Relaxed surfaces of Bi3SbTe6 (R-3m)

Miller indices refer to the conventional cell with roughly a = 8.9 Å, c = 33.0 Å. A slab's termination, or an adsorbate's site, needn't be the most stable one. Unless it was free, the lattice is the bulk crystal's, which may come from another functional.

A (0001) slab (6 Bi, 2 Sb and 12 Te atoms), relaxed in r2SCAN+rVV10:
20
Lattice="8.7367 0 0 -4.3684 7.5662 0 0 0 22.0232" pbc="T T F"
Te 0 0 7.247
Te 4.368 0.082 7.297
Te 2.255 3.742 7.297
Te 6.482 3.742 7.297
Bi 0 2.511 8.977
Sb 4.368 2.522 9.014
Bi -2.194 6.311 8.977
Bi 2.194 6.311 8.977
Te 2.184 1.261 11.012
Te 6.553 1.261 11.012
Te 0 5.044 11.012
Te 4.368 5.044 11.012
Sb 0 0 13.01
Bi 4.368 0.011 13.047
Bi 2.194 3.778 13.047
Bi 6.543 3.778 13.047
Te 0 2.44 14.727
Te -2.255 6.346 14.727
Te 2.255 6.346 14.727
Te 4.368 2.522 14.777
